Relaxed point defects in MgGeAs2 (I-42d)

Each is one defect in a periodic cell, named by the atoms that it adds and removes. Nearby atoms may have rearranged, and its site needn't be the most stable one. Unless it was free, the lattice is the bulk crystal's, which may come from another functional.

Cr in place of one Ge atom (As24CrGe11Mg12, charge +2), relaxed in r2SCAN:
48
Lattice="-8.9444 2.9815 -5.5499 -2.9815 8.9444 5.5499 2.9815 8.9444 -5.5499" pbc="T T T"
Mg -5.987 8.994 -8.231
Mg -5.984 14.841 -8.209
As -7.45 7.292 -6.907
As -4.489 10.744 -6.805
As -7.51 13.106 -6.825
Mg -3.002 8.899 -5.562
Cr -5.993 11.929 -5.561
Ge -5.99 5.918 -5.544
As -7.094 10.393 -4.307
As -4.818 13.432 -4.311
As -4.622 7.408 -4.166
As 1.359 7.45 -4.182
As -1.369 10.433 -4.213
As -7.356 16.456 -4.16
As -7.347 4.457 -4.135
Mg -8.887 11.91 -2.917
Mg -3.045 11.932 -2.891
Ge -5.92 3.037 -2.796
Mg -2.95 5.946 -2.764
Ge -0.065 8.891 -2.824
Ge -5.923 8.85 -2.71
Ge -6.039 14.966 -2.749
As -10.373 10.295 -1.453
As -1.546 13.58 -1.477
As -1.46 1.635 -1.393
As -4.472 10.296 -1.404
As -7.467 13.531 -1.396
As -4.473 16.239 -1.395
As -4.458 4.325 -1.335
As -7.472 7.59 -1.324
As -1.494 7.595 -1.343
Ge -2.938 2.962 0.001
Mg -0.041 5.914 0.038
Mg -5.907 5.976 0.048
Ge -8.949 8.988 0.02
Ge -2.974 8.98 0
Mg -11.895 11.902 -0.047
Mg -5.957 11.926 0.01
Mg -0.041 12 -0.045
Ge -2.986 14.884 0
As -4.301 7.492 1.404
As -7.593 10.443 1.422
As -1.612 10.467 1.361
As -4.318 13.403 1.395
As -1.624 4.42 1.459
Ge -2.969 5.972 2.756
Mg -5.952 8.957 2.794
Ge -2.962 11.927 2.773

Cr in place of one Ge atom (As24CrGe11Mg12, atomic moments summing to 2 μB), relaxed in r2SCAN:
48
Lattice="-8.9444 2.9815 -5.5499 -2.9815 8.9444 5.5499 2.9815 8.9444 -5.5499" pbc="T T T"
Mg -5.969 8.982 -8.268
Mg -5.972 14.875 -8.257
As -7.461 7.303 -6.916
As -4.461 10.648 -6.901
As -7.483 13.203 -6.907
Mg -3.017 8.927 -5.555
Cr -5.989 11.908 -5.569
Ge -5.982 5.947 -5.538
Mg -2.964 14.876 -5.505
Ge -5.958 17.899 -5.534
As 1.339 7.455 -4.161
As -7.228 10.408 -4.195
As -1.371 10.437 -4.196
As -4.734 13.415 -4.22
As -7.34 16.435 -4.154
As -7.322 4.46 -4.138
As -4.617 7.425 -4.149
Mg -3.03 11.942 -2.851
Ge -5.936 2.982 -2.784
Mg -2.969 5.948 -2.771
Ge -5.964 8.901 -2.753
Ge -0.036 8.946 -2.793
Mg -8.913 11.901 -2.833
Ge -5.995 14.932 -2.775
As -1.474 1.632 -1.391
As -4.455 4.322 -1.37
As -1.498 7.597 -1.379
As -10.414 10.285 -1.397
As -4.464 10.276 -1.403
As -7.473 13.567 -1.396
As -1.521 13.565 -1.432
As -4.484 16.254 -1.385
As -7.449 7.582 -1.337
Ge -2.964 2.97 -0.001
Mg -0.013 5.964 0.027
Ge -2.974 8.956 -0.001
Mg -11.917 11.913 -0.002
Mg -5.955 11.933 -0.034
Mg -0.005 11.96 -0.032
Ge -2.984 14.906 -0.001
As -1.619 4.449 1.417
As -4.313 7.46 1.393
As -7.572 10.446 1.38
As -1.611 10.444 1.376
As -4.324 13.406 1.382
Ge -2.971 5.959 2.766
Mg -5.961 8.945 2.776
Ge -2.969 11.922 2.766

Cr in place of one Ge atom (As24CrGe11Mg12, charge -2, atomic moments summing to 3.2 μB), loosely relaxed in r2SCAN:
48
Lattice="-8.9444 2.9815 -5.5499 -2.9815 8.9444 5.5499 2.9815 8.9444 -5.5499" pbc="T T T"
Mg -5.96 11.912 -11.057
Mg -5.95 9.015 -8.313
Ge -2.974 11.878 -8.333
Mg -6.017 14.891 -8.308
As -4.481 10.627 -6.951
As -7.498 13.271 -6.996
As -7.452 7.325 -6.948
Ge -5.969 5.941 -5.578
Mg -3.087 8.989 -5.571
Ge -0.034 11.926 -5.563
Mg -8.88 14.906 -5.578
Cr -6.024 11.938 -5.546
Ge -5.95 17.857 -5.539
Mg -2.958 14.846 -5.434
As -4.641 7.422 -4.158
As -7.259 10.296 -4.192
As -1.446 10.471 -4.212
As -7.297 4.475 -4.148
As 1.286 7.494 -4.129
As -4.598 13.423 -4.109
As -7.301 16.407 -4.121
Mg -8.871 11.849 -2.864
Mg -2.971 5.951 -2.805
Ge -0.077 9.045 -2.789
Mg -3.009 11.979 -2.756
Ge -5.883 14.922 -2.779
Mg -2.994 17.892 -2.767
Ge -6.038 8.852 -2.736
Ge 0.018 14.909 -2.743
As -1.485 1.624 -1.374
As -4.468 4.341 -1.407
As -1.5 7.591 -1.408
As -4.474 10.237 -1.416
As -10.4 10.307 -1.367
As -7.448 13.572 -1.442
As -7.455 7.482 -1.294
As -1.465 13.564 -1.343
As -4.496 16.309 -1.32
Mg -5.943 11.93 -0.081
Mg -0.017 5.966 0.016
Ge -2.978 8.935 -0.013
Ge -2.971 14.938 -0.008
As -7.558 10.446 1.34
As -1.662 4.483 1.368
As -4.301 7.463 1.423
As -1.608 10.427 1.372
As -4.302 13.396 1.361
Ge -2.961 11.905 2.769

Cr in place of one Ge atom (As24CrGe11Mg12, charge -4, atomic moments summing to 3.2 μB), loosely relaxed in r2SCAN:
48
Lattice="-8.9444 2.9815 -5.5499 -2.9815 8.9444 5.5499 2.9815 8.9444 -5.5499" pbc="T T T"
Ge -2.949 11.821 -8.355
Mg -6.021 14.875 -8.368
Mg -5.916 9.013 -8.341
As -7.444 7.335 -7.001
As -4.467 10.612 -6.996
As -7.495 13.294 -7.031
Ge -5.996 5.96 -5.577
Mg -3.115 9.002 -5.582
Cr -6.011 11.951 -5.557
Mg -8.844 14.897 -5.616
Mg -8.929 8.952 -5.542
Mg 2.937 8.965 -5.512
Ge -0.11 11.867 -5.489
Mg -2.995 14.792 -5.44
As -7.286 4.455 -4.162
As -4.632 7.405 -4.158
As 1.292 7.515 -4.097
As -7.305 10.335 -4.135
As -1.597 10.473 -4.099
As -7.287 16.402 -4.148
As -4.632 13.411 -4.049
Mg -2.967 5.909 -2.81
Ge -6.055 8.847 -2.765
Ge -0.108 9.075 -2.779
Mg -8.869 11.841 -2.802
Ge -5.864 14.968 -2.758
Mg -3.058 12.004 -2.64
As -4.476 4.311 -1.406
As -1.496 7.563 -1.423
As -4.5 10.196 -1.377
As -7.455 13.615 -1.431
As -1.503 1.691 -1.347
As -7.467 7.461 -1.32
As -10.432 10.307 -1.328
As -1.457 13.599 -1.304
As -4.47 16.375 -1.314
Mg -5.929 11.96 -0.107
Ge -8.903 8.917 0.008
Ge -2.946 8.907 -0.008
Ge -2.972 14.985 0.012
As -1.671 4.494 1.343
As -7.477 10.436 1.3
As -1.484 10.373 1.297
As -4.279 13.409 1.329
As -4.319 7.436 1.411
Ge -2.919 11.846 2.695
Ge -2.956 5.959 2.788
Mg -5.919 8.978 2.794

Cr in place of one Ge atom (As24CrGe11Mg12, charge -3, atomic moments summing to 3.7 μB), relaxed in r2SCAN:
48
Lattice="-8.9444 2.9815 -5.5499 -2.9815 8.9444 5.5499 2.9815 8.9444 -5.5499" pbc="T T T"
Mg -5.961 11.914 -11.035
Mg -5.927 9.006 -8.313
Mg -6.031 14.827 -8.267
As -4.454 10.629 -7.019
As -7.463 7.331 -6.947
As -7.548 13.256 -6.928
Ge -5.988 5.953 -5.556
Mg -3.101 9.013 -5.602
Cr -5.974 11.931 -5.566
Mg -8.907 14.917 -5.569
Mg -8.939 8.983 -5.515
Ge -0.032 11.942 -5.549
Ge -5.927 17.849 -5.54
Mg -2.994 14.795 -5.437
As -4.627 7.434 -4.174
As -7.283 10.373 -4.156
As -1.464 10.49 -4.214
As -7.287 4.46 -4.128
As 1.298 7.494 -4.101
As -4.658 13.407 -4.084
As -7.307 16.414 -4.138
Ge -5.903 2.886 -2.825
Mg -2.978 5.954 -2.812
Ge -6.061 8.856 -2.777
Ge -0.085 9.06 -2.786
Mg -8.88 11.86 -2.823
Mg -3.018 11.994 -2.757
Ge -5.887 14.954 -2.763
Mg -2.974 17.885 -2.761
As -1.48 1.639 -1.362
As -4.461 4.331 -1.422
As -1.505 7.587 -1.41
As -4.459 10.205 -1.45
As -7.468 13.607 -1.429
As -7.458 7.47 -1.315
As -10.414 10.292 -1.348
As -1.475 13.588 -1.346
As -4.481 16.325 -1.297
Mg -5.921 11.929 -0.154
Ge -2.984 8.922 -0.005
Ge -2.969 14.95 0.018
As -7.476 10.426 1.288
As -4.325 13.39 1.348
As -1.62 4.472 1.385
As -4.326 7.432 1.409
As -1.606 10.419 1.386
Ge -2.958 5.959 2.79
Ge -2.968 11.91 2.76

Cr in place of one Ge atom (As24CrGe11Mg12, charge -1, atomic moments summing to 2.6 μB), relaxed in r2SCAN:
48
Lattice="-8.9444 2.9815 -5.5499 -2.9815 8.9444 5.5499 2.9815 8.9444 -5.5499" pbc="T T T"
Mg -5.957 11.907 -11.081
Mg -5.96 8.992 -8.275
Ge -2.97 11.906 -8.32
Mg -5.981 14.853 -8.249
As -7.461 7.294 -6.936
As -4.507 10.662 -6.914
As -7.449 13.185 -6.891
Ge -5.971 5.933 -5.561
Mg -3.068 8.972 -5.558
Mg -8.907 14.924 -5.593
Ge -0.009 11.906 -5.541
Ge -5.947 17.888 -5.533
Cr -5.968 11.923 -5.45
As -4.625 7.416 -4.16
As -7.319 10.302 -4.246
As -1.397 10.437 -4.18
As -4.624 13.524 -4.22
As -7.311 4.463 -4.143
As 1.326 7.464 -4.139
As -7.329 16.437 -4.146
Mg -8.891 11.869 -2.867
Mg -2.972 5.946 -2.791
Ge -6.018 8.884 -2.79
Ge -0.035 8.974 -2.765
Mg -3.037 11.977 -2.846
Ge -5.936 14.956 -2.786
Mg -2.99 17.89 -2.758
As -1.477 1.629 -1.379
As -4.448 4.321 -1.383
As -1.512 7.59 -1.39
As -10.406 10.29 -1.385
As -4.484 10.262 -1.44
As -7.452 13.571 -1.438
As -1.508 13.573 -1.403
As -7.446 7.556 -1.329
As -4.495 16.29 -1.335
Mg -5.956 11.928 -0.058
Mg -0.069 5.905 0.01
Ge -2.978 8.966 -0.02
Ge -2.982 14.921 0.008
Mg -5.883 5.976 0.053
As -1.643 4.425 1.428
As -4.294 7.491 1.413
As -7.563 10.449 1.375
As -1.603 10.443 1.359
As -4.323 13.396 1.371
Ge -2.968 5.964 2.778
Ge -2.967 11.907 2.755

Cr in place of one Ge atom (As24CrGe11Mg12, charge +1, atomic moments summing to 1.4 μB), relaxed in r2SCAN:
48
Lattice="-8.9444 2.9815 -5.5499 -2.9815 8.9444 5.5499 2.9815 8.9444 -5.5499" pbc="T T T"
Mg -5.974 8.952 -8.278
Mg -5.971 14.869 -8.255
As -7.461 7.306 -6.915
As -4.46 10.667 -6.896
As -7.495 13.181 -6.898
Ge -5.984 5.932 -5.553
Mg -3.017 8.894 -5.55
Cr -5.992 11.894 -5.569
Mg -2.929 14.887 -5.501
As -4.639 7.412 -4.154
As 1.344 7.453 -4.167
As -7.199 10.388 -4.199
As -1.362 10.423 -4.219
As -4.751 13.428 -4.246
As -7.311 16.432 -4.16
As -7.316 4.457 -4.136
Mg -8.923 11.904 -2.862
Mg -3.009 11.922 -2.871
Ge -5.922 2.985 -2.786
Mg -2.968 5.937 -2.783
Ge -0.037 8.932 -2.803
Ge -5.994 14.921 -2.753
Ge -5.953 8.88 -2.729
As -1.467 1.611 -1.393
As -4.451 4.323 -1.361
As -1.496 7.582 -1.389
As -10.401 10.299 -1.409
As -4.46 10.293 -1.416
As -7.471 13.54 -1.4
As -1.531 13.563 -1.447
As -4.472 16.26 -1.388
As -7.449 7.558 -1.329
Ge -2.952 2.956 -0.017
Mg -0.036 5.946 0.025
Ge -8.93 8.96 0
Ge -2.969 8.953 -0.024
Mg -11.902 11.907 -0.007
Mg -5.947 11.923 -0.023
Mg -0.006 11.971 -0.036
Ge -2.985 14.893 -0.005
As -1.632 4.433 1.424
As -4.287 7.466 1.398
As -7.575 10.442 1.379
As -1.623 10.45 1.352
As -4.307 13.396 1.387
Ge -2.962 5.959 2.777
Mg -5.954 8.941 2.768
Ge -2.961 11.907 2.778
